Relaxed surfaces of Tm2PdAs (P21/m)

Miller indices refer to the conventional cell with roughly a = 5.7 Å, b = 4.3 Å, c = 7.6 Å, beta = 110.3°. A slab's termination, or an adsorbate's site, needn't be the most stable one. Unless it was free, the lattice is the bulk crystal's, which may come from another functional.

A (011) slab with CO added as an adsorbate (4 As, 1 C, 1 O, 4 Pd and 8 Tm atoms), relaxed in RPBE with the first 8 atoms held:
18
Lattice="5.8243 0 0 -2.8655 8.4947 0 0 0 22.2832" pbc="T T F"
Pd 3.405 5.541 6.539
Tm 0.245 6.178 7.089
Tm 4.211 3.086 7.623
As 1.258 3.63 7.81
As 4.495 0.211 8.104
Tm 1.479 0.977 8.844
Tm 3.002 6.199 9.215
Pd 0.01 7.127 9.683
Pd 2.883 3.427 10.037
Tm -0.039 4.262 10.608
Tm 4.414 1.318 11.473
As 1.479 1.704 11.559
As 1.724 6.958 12.145
Tm -1.245 7.432 12.149
C -0.79 3.419 12.642
Tm 2.775 4.211 12.761
Pd 0.073 5.183 13.225
O 4.241 2.577 13.369

A (011) slab with CO added as an adsorbate (4 As, 1 C, 1 O, 4 Pd and 8 Tm atoms), relaxed in RPBE with the first 8 atoms held:
18
Lattice="5.8243 0 0 -2.8655 8.4947 0 0 0 22.2832" pbc="T T F"
Pd 3.405 5.541 6.539
Tm 0.245 6.178 7.089
Tm 4.211 3.086 7.623
As 1.258 3.63 7.81
As 4.495 0.211 8.104
Tm 1.479 0.977 8.844
Tm 3.002 6.199 9.215
Pd 0.01 7.127 9.683
Pd 2.94 3.382 10.062
Tm 0.001 4.379 10.596
Tm 4.181 0.97 11.217
As 1.105 1.874 11.548
As 1.729 6.611 11.87
Tm -1.23 7.521 12.335
Tm 2.993 4.007 12.839
C 2.547 0.961 12.991
Pd -0.256 5.072 13.248
O 3.455 1.909 13.287

A (011) slab (4 As, 4 Pd and 8 Tm atoms), relaxed in RPBE with the first 8 atoms held:
16
Lattice="5.8243 0 0 -2.8655 8.4947 0 0 0 22.2832" pbc="T T F"
Pd 3.405 5.541 6.539
Tm 0.245 6.178 7.089
Tm 4.211 3.086 7.623
As 1.258 3.63 7.81
As 4.495 0.211 8.104
Tm 1.479 0.977 8.844
Tm 3.002 6.199 9.215
Pd 0.01 7.127 9.683
Pd 2.943 3.436 10.098
Tm -0.045 4.363 10.566
Tm 4.339 1.092 10.936
As 1.322 1.856 11.674
As 1.7 6.937 11.971
Tm -1.253 7.477 12.162
Tm 2.707 4.388 12.692
Pd -0.449 5.023 13.243
